Relaxed structures: Y3CuGa2Al3

One point defect at a time was put into Y3CuGa2Al3: Al vacancy; Y-on-Al antisite; Y-on-Ga antisite. The perfect cell has 27 atoms. Its lattice was held, and the atoms relaxed.

Y3CuGa2Al3 (P31m), relaxed in r2SCAN:
{"group": "P31m", "cell": {"a": 6.947, "c": 4.252}, "sites": [["Al", "3c", 0, 0.7657, 0.5], ["Cu", "1a", 0, 0, 0.0001], ["Ga", "2b", "1/3", "2/3", 0.5001], ["Y", "3c", 0, 0.4104, 0]]}

Y3CuGa2Al3 (P31m), relaxed in PBEsol:
{"group": "P31m", "cell": {"a": 6.903, "c": 4.205}, "sites": [["Al", "3c", 0, 0.7646, 0.5], ["Cu", "1a", 0, 0, 0.9998], ["Ga", "2b", "1/3", "2/3", 0.5], ["Y", "3c", 0, 0.4102, 0.0001]]}

A neutral Al vacancy in Y3CuGa2Al3 (P31m), 27-atom cell, relaxed in r2SCAN:
26
Lattice="6.9473 0 -4.2517 3.4737 -6.0166 4.2517 -3.4737 -6.0166 -4.2517" pbc="T T T"
Cu 3.471 -6.017 -8.493
Al 4.3 -7.447 -6.403
Al 4.3 -4.586 -6.403
Al 1.867 -6.017 -6.323
Y 2.034 -8.49 -4.258
Cu 3.569 -6.017 -4.333
Y 6.365 -6.017 -4.312
Y 2.034 -3.544 -4.258
Y 5.49 -9.557 -4.246
Y -0.57 -6.017 -4.201
Y 5.49 -2.476 -4.246
Ga 3.453 -10.002 -2.111
Ga -0.021 -8.092 -2.138
Ga 6.91 -7.997 -2.131
Al 4.271 -7.371 -2.127
Al 4.271 -4.662 -2.127
Ga 6.91 -4.036 -2.131
Ga -0.021 -3.941 -2.138
Ga 3.453 -2.031 -2.111
Y 2.034 -8.454 -0.005
Y 6.34 -6.017 0.016
Y 2.034 -3.579 -0.005
Cu 3.566 -6.017 0.08
Al 1.808 -6.017 2.078
Al 4.296 -7.405 2.151
Al 4.296 -4.628 2.151

A neutral Al vacancy in Y3CuGa2Al3 (P31m), 27-atom cell, relaxed in PBEsol:
26
Lattice="6.9031 0 -4.2049 3.4515 -5.9782 4.2049 -3.4515 -5.9782 -4.2049" pbc="T T T"
Cu 3.448 -5.978 -8.401
Al 4.277 -7.403 -6.333
Al 1.843 -5.978 -6.261
Al 4.277 -4.554 -6.333
Cu 3.539 -5.978 -4.279
Y 6.322 -5.978 -4.255
Y 5.458 -9.497 -4.202
Y 2.023 -8.433 -4.213
Y -0.568 -5.978 -4.162
Y 2.023 -3.523 -4.213
Y 5.458 -2.46 -4.202
Ga 3.432 -9.942 -2.09
Ga -0.004 -8.022 -2.112
Ga 6.865 -7.95 -2.108
Al 4.23 -7.33 -2.105
Al 4.23 -4.626 -2.105
Ga 6.865 -4.007 -2.108
Ga -0.004 -3.935 -2.112
Ga 3.432 -2.014 -2.09
Y 2.026 -8.401 0
Y 6.291 -5.978 0.012
Y 2.026 -3.555 0
Cu 3.533 -5.978 0.073
Al 4.274 -7.367 2.129
Al 1.797 -5.978 2.063
Al 4.274 -4.589 2.129

A neutral Y-on-Al antisite in Y3CuGa2Al3 (P31m), 27-atom cell, relaxed in r2SCAN:
27
Lattice="6.9473 0 -4.2517 3.4737 -6.0166 4.2517 -3.4737 -6.0166 -4.2517" pbc="T T T"
Al 4.271 -7.443 -6.402
Al 4.271 -4.59 -6.402
Al 1.835 -6.017 -6.309
Cu 3.543 -6.017 -4.372
Y 2.08 -8.533 -4.289
Y -0.694 -6.017 -4.27
Y 6.267 -6.017 -4.255
Y 2.08 -3.5 -4.289
Y 5.506 -9.606 -4.25
Y 5.506 -2.427 -4.25
Ga 3.468 -10.02 -2.113
Ga -0.053 -8.084 -2.114
Ga 6.93 -8.004 -2.141
Al 4.367 -7.481 -2.119
Y 1.851 -6.017 -2.143
Al 4.367 -4.552 -2.119
Ga 6.93 -4.029 -2.141
Ga -0.053 -3.949 -2.114
Ga 3.468 -2.013 -2.113
Y 2.042 -8.523 0.038
Y 6.345 -6.017 0.028
Cu 10.392 -6.017 0.002
Y 2.042 -3.51 0.038
Cu 3.559 -6.017 0.097
Al 4.298 -7.411 2.146
Al 1.821 -6.017 2.059
Al 4.298 -4.622 2.146

A neutral Y-on-Al antisite in Y3CuGa2Al3 (P31m), 27-atom cell, relaxed in PBEsol:
27
Lattice="6.9031 0 -4.2049 3.4515 -5.9782 4.2049 -3.4515 -5.9782 -4.2049" pbc="T T T"
Al 4.246 -7.403 -6.334
Al 4.246 -4.553 -6.334
Al 1.813 -5.978 -6.238
Cu 3.525 -5.978 -4.31
Y 5.469 -9.544 -4.201
Y 2.068 -8.477 -4.238
Y -0.69 -5.978 -4.215
Y 6.232 -5.978 -4.211
Y 2.068 -3.479 -4.238
Y 5.469 -2.413 -4.201
Ga 3.447 -9.959 -2.087
Ga -0.056 -8.036 -2.092
Ga 6.888 -7.954 -2.118
Al 4.333 -7.431 -2.098
Y 1.825 -5.978 -2.121
Al 4.333 -4.526 -2.098
Ga 6.888 -4.002 -2.118
Ga -0.056 -3.921 -2.092
Ga 3.447 -1.997 -2.087
Y 2.033 -8.461 0.032
Y 6.307 -5.978 0.023
Cu 10.321 -5.978 0.002
Y 2.033 -3.495 0.032
Cu 3.543 -5.978 0.084
Al 1.805 -5.978 2.038
Al 4.278 -7.369 2.124
Al 4.278 -4.588 2.124

A neutral Y-on-Ga antisite in Y3CuGa2Al3 (P31m), 27-atom cell, relaxed in r2SCAN:
{"group": "R3", "cell": {"a": 12.033, "c": 12.755}, "sites": [["Al", "9b", 0.1478, 0.3983, 0.4973], ["Al", "9b", 0.157, 0.4148, 0.1668], ["Al", "9b", 0.1572, 0.4118, 0.8312], ["Cu", "9b", 0.0022, 0.3302, 0.3313], ["Ga", "3a", 0, 0, 0.1583], ["Ga", "3a", 0, 0, 0.4991], ["Ga", "9b", 0.0054, 0.6684, 0.5007], ["Y", "3a", 0, 0, 0.8544], ["Y", "9b", 0.0582, 0.8648, 0.3298], ["Y", "9b", 0.0604, 0.8637, 0.6648], ["Y", "9b", 0.0675, 0.8556, 0.0074]]}

A neutral Y-on-Ga antisite in Y3CuGa2Al3 (P31m), 27-atom cell, relaxed in PBEsol:
{"group": "R3", "cell": {"a": 11.956, "c": 12.615}, "sites": [["Al", "9b", 0.1484, 0.3984, 0.4978], ["Al", "9b", 0.1581, 0.4125, 0.8308], ["Al", "9b", 0.1582, 0.4148, 0.1671], ["Cu", "9b", 0.0023, 0.33, 0.3315], ["Ga", "3a", 0, 0, 0.1586], ["Ga", "3a", 0, 0, 0.5], ["Ga", "9b", 0.0041, 0.6685, 0.5006], ["Y", "3a", 0, 0, 0.8526], ["Y", "9b", 0.058, 0.865, 0.3301], ["Y", "9b", 0.0606, 0.8637, 0.6656], ["Y", "9b", 0.0676, 0.8567, 0.006]]}
